Relaxed structures: Im-3m Li(110) on Cmcm FeAl6(111)

17 cells of Li(110) on 3 of FeAl6(111), with [3-3-5] along [10-1]; the film is strained by +1.0% and −1.0% in the plane and +0.3% along its normal. The learned potential PET-MAD placed the film on the substrate, for up to three pairs of terminations. DFT then relaxed up to 6 Å on each side of the interface, with the rest of the substrate held and the rest of the film rigid, and the same atoms of each slab alone.

The interface (Al108Fe18Li85), relaxed in r2SCAN+rVV10:
211
Lattice="5.5664 9.9193 0 -9.0632 9.9193 0 0 0 35.84" pbc="T T F"
Al -3.543 6.612 6.546
Al 1.333 6.612 6.546
Al -4.941 9.162 6.545
Al -0.064 9.162 6.545
Al 4.812 9.162 6.545
Al -2.853 16.532 6.546
Al -0.16 2.34 6.743
Al -4.347 12.259 6.743
Al 0.53 12.259 6.743
Al -2.49 3.994 6.826
Al -6.677 13.914 6.826
Al -1.8 13.914 6.826
Al -6.793 11.16 6.896
Al -1.917 11.16 6.896
Al 2.96 11.16 6.896
Fe -7.45 8.796 7.161
Fe -2.573 8.796 7.161
Fe 2.303 8.796 7.161
Al -6.074 6.941 7.66
Al -1.197 6.941 7.66
Al 3.679 6.941 7.66
Al -0.036 4.702 7.951
Al -4.223 14.621 7.951
Al 0.654 14.621 7.951
Al -8.515 10.389 8.723
Al -3.639 10.389 8.723
Al 1.238 10.389 8.723
Fe 1.191 2.861 8.819
Fe -2.995 12.78 8.819
Fe 1.881 12.78 8.819
Al -6.111 9.232 9.013
Al -1.234 9.232 9.013
Al 3.642 9.232 9.013
Al -3.601 7.646 9.117
Al 1.275 7.646 9.117
Al -2.912 17.566 9.117
Al -1.276 2.459 9.328
Al -2.472 5.072 9.312
Al 2.405 5.072 9.312
Al -5.463 12.379 9.328
Al -0.587 12.378 9.328
Al -1.782 14.991 9.312
Al -5.704 6.861 10.636
Al -0.827 6.861 10.636
Al -5.014 16.78 10.636
Al 0.371 4.29 10.708
Al -3.816 14.209 10.708
Al 1.061 14.209 10.708
Al -7.445 11.651 10.994
Al -2.569 11.651 10.994
Al 2.308 11.651 10.994
Al -4.958 10.077 11.085
Al -0.081 10.076 11.085
Al 4.795 10.076 11.085
Fe -3.328 6.49 11.279
Fe 1.549 6.49 11.279
Fe -2.638 16.41 11.279
Al -7.389 8.899 11.403
Al -2.513 8.899 11.403
Al 2.364 8.899 11.403
Al -2.02 4.615 11.943
Al -6.207 14.535 11.943
Al -1.33 14.535 11.943
Al -0.787 2.433 12.355
Al -4.973 12.352 12.355
Al -0.097 12.352 12.355
Al -4.449 8.061 12.914
Al 0.412 8.063 12.906
Al -3.761 17.985 12.933
Fe 1.208 10.475 13.045
Fe -8.538 10.478 13.055
Fe -3.658 10.459 13.051
Al -2.006 6.885 13.246
Al -1.302 16.805 13.204
Al -4.408 5.307 13.312
Al 0.472 5.318 13.331
Al 2.872 6.875 13.257
Al -3.735 15.223 13.252
Al 3.576 10.12 13.635
Al -7.379 12.646 13.565
Al -2.474 12.651 13.572
Al 2.396 12.671 13.589
Al -6.158 10.066 13.663
Al -1.281 10.074 13.67
Al -5.761 14.38 14.891
Al -0.39 1.987 14.954
Al -1.548 4.558 15.027
Al -4.518 11.839 14.951
Al 0.323 11.886 14.964
Al -0.882 14.484 14.968
Al 1.525 9.295 15.229
Al -5.713 7.721 15.299
Al -0.784 7.678 15.349
Al 3.983 7.968 15.309
Al -3.322 9.274 15.258
Al -8.203 9.401 15.293
Fe -3.35 14.1 15.378
Fe 0.853 4.141 15.473
Fe 1.516 14.073 15.473
Al -2.677 16.534 15.481
Al -3.283 6.527 15.663
Al 1.694 6.505 15.747
Al -6.995 12.122 16.229
Al -2.093 12.249 16.299
Al 2.76 12.19 16.254
Al -5.699 9.978 16.702
Al -0.833 10.017 16.657
Al 4.193 10.178 16.911
Al -4.641 15.736 16.986
Fe -3.671 18.081 17.14
Al -5.19 5.692 17.239
Fe -4.395 8.091 17.205
Al -0.256 5.759 17.323
Fe 0.552 8.146 17.252
Al -4.459 12.988 17.311
Al -0.318 3.017 17.423
Al 0.323 12.877 17.451
Al -2.212 14.712 17.51
Al 2.169 4.416 17.628
Al -2.776 4.551 17.654
Al -6.954 7.616 17.728
Al -2.043 7.783 17.82
Al 1.602 10.342 17.786
Al -3.342 10.373 17.829
Al 2.967 7.865 17.903
Al -8.014 10.311 18.022
Li -5.636 11.598 19.201
Li 3.404 11.972 19.236
Li -0.486 10.647 19.413
Li -2.434 12.612 19.366
Li -3.603 16.763 19.413
Li -3.805 6.492 19.559
Li -5.721 8.917 19.605
Li 4.773 9.429 19.636
Li -4.918 14.357 19.61
Li 1.713 6.049 19.694
Li 1.002 2.872 19.811
Li -1.258 4.829 19.799
Li -0.344 7.677 19.812
Li -1.025 15.434 19.771
Li 1.169 13.512 19.934
Li -2.954 9.103 20.095
Li 2.036 9.065 20.13
Li -7.198 10.563 21.835
Li -3.897 11.549 21.866
Li 3.533 6.586 22.009
Li -0.716 2.282 22.097
Li -2.107 7.033 22.145
Li 1.787 11.158 22.073
Li -0.713 12.903 22.138
Li -3.112 14.619 22.054
Li -2.229 17.535 22.053
Li -2.903 4.194 22.246
Li 0.325 5.145 22.246
Li -1.276 9.976 22.243
Li -6.242 13.476 22.155
Li -5.327 5.859 22.287
Li 0.982 8.041 22.442
Li -4.688 8.7 22.383
Li 4.214 9.355 22.384
Li 1.11 2.933 24.641
Li -1.35 4.684 24.641
Li 1.886 5.851 24.641
Li -3.81 6.434 24.641
Li -0.574 7.601 24.641
Li -6.27 8.185 24.641
Li 2.663 8.768 24.641
Li -3.034 9.352 24.641
Li -8.73 9.935 24.641
Li 0.203 10.519 24.641
Li -5.494 11.102 24.641
Li 3.44 11.686 24.641
Li -2.257 12.269 24.641
Li 0.98 13.436 24.641
Li -4.717 14.02 24.641
Li -1.48 15.187 24.641
Li -3.94 16.937 24.641
Li -0.504 2.34 27.064
Li -2.963 4.09 27.064
Li 0.273 5.257 27.064
Li 3.51 6.424 27.064
Li -2.187 7.008 27.064
Li 1.05 8.174 27.064
Li -4.647 8.758 27.064
Li 4.286 9.341 27.064
Li -1.41 9.925 27.064
Li -7.107 10.508 27.064
Li 1.826 11.092 27.064
Li -3.87 11.675 27.064
Li -0.634 12.842 27.064
Li -6.33 13.426 27.064
Li -3.094 14.593 27.064
Li 0.143 15.76 27.064
Li -2.317 17.51 27.064
Li 1.111 2.932 29.433
Li -1.349 4.683 29.433
Li 1.888 5.85 29.433
Li -3.809 6.433 29.433
Li -0.572 7.6 29.433
Li -6.269 8.184 29.433
Li 2.664 8.767 29.433
Li -3.032 9.351 29.433
Li -8.729 9.934 29.433
Li 0.204 10.518 29.433
Li -5.492 11.101 29.433
Li 3.441 11.685 29.433
Li -2.256 12.268 29.433
Li 0.981 13.435 29.433
Li -4.715 14.019 29.433
Li -1.479 15.186 29.433
Li -3.939 16.936 29.433

The strained slab of Im-3m Li(110) alone (Li85), relaxed in r2SCAN+rVV10:
85
Lattice="5.5664 9.9193 0 -9.0632 9.9193 0 0 0 23.04" pbc="T T F"
Li 1.125 2.934 6.731
Li -1.335 4.685 6.731
Li 1.902 5.852 6.731
Li -3.795 6.435 6.731
Li -0.558 7.602 6.731
Li -6.255 8.186 6.731
Li 2.678 8.769 6.731
Li -3.018 9.353 6.731
Li -8.715 9.936 6.731
Li 0.218 10.52 6.731
Li -5.478 11.103 6.731
Li 3.455 11.687 6.731
Li -2.241 12.27 6.731
Li 0.995 13.437 6.731
Li -4.701 14.021 6.731
Li -1.465 15.188 6.731
Li -3.925 16.938 6.731
Li -0.49 2.345 9.098
Li -2.95 4.095 9.098
Li 0.286 5.262 9.098
Li 3.523 6.429 9.098
Li -2.174 7.012 9.098
Li 1.063 8.179 9.098
Li -4.634 8.763 9.098
Li 4.299 9.346 9.098
Li -1.397 9.93 9.098
Li -7.094 10.513 9.098
Li 1.839 11.097 9.098
Li -3.857 11.68 9.098
Li -0.621 12.847 9.098
Li -6.317 13.431 9.098
Li -3.081 14.598 9.098
Li 0.156 15.765 9.098
Li -2.304 17.515 9.098
Li 1.124 2.934 11.517
Li -1.336 4.684 11.517
Li 1.901 5.851 11.517
Li -3.796 6.435 11.517
Li -0.559 7.602 11.517
Li -6.255 8.185 11.517
Li 2.678 8.769 11.517
Li -3.019 9.352 11.517
Li -8.716 9.936 11.517
Li 0.218 10.519 11.517
Li -5.479 11.103 11.517
Li 3.454 11.686 11.517
Li -2.242 12.27 11.517
Li 0.994 13.437 11.517
Li -4.702 14.02 11.517
Li -1.466 15.187 11.517
Li -3.926 16.938 11.517
Li -0.489 2.34 13.94
Li -2.949 4.09 13.94
Li 0.288 5.257 13.94
Li 3.524 6.424 13.94
Li -2.172 7.008 13.94
Li 1.064 8.175 13.94
Li -4.632 8.758 13.94
Li 4.301 9.342 13.94
Li -1.396 9.925 13.94
Li -7.092 10.509 13.94
Li 1.841 11.092 13.94
Li -3.856 11.676 13.94
Li -0.619 12.843 13.94
Li -6.316 13.426 13.94
Li -3.079 14.593 13.94
Li 0.158 15.76 13.94
Li -2.302 17.511 13.94
Li 1.126 2.933 16.309
Li -1.334 4.683 16.309
Li 1.902 5.85 16.309
Li -3.794 6.434 16.309
Li -0.557 7.601 16.309
Li -6.254 8.184 16.309
Li 2.679 8.768 16.309
Li -3.017 9.351 16.309
Li -8.714 9.935 16.309
Li 0.219 10.518 16.309
Li -5.478 11.102 16.309
Li 3.456 11.685 16.309
Li -2.241 12.269 16.309
Li 0.996 13.435 16.309
Li -4.701 14.019 16.309
Li -1.464 15.186 16.309
Li -3.924 16.936 16.309
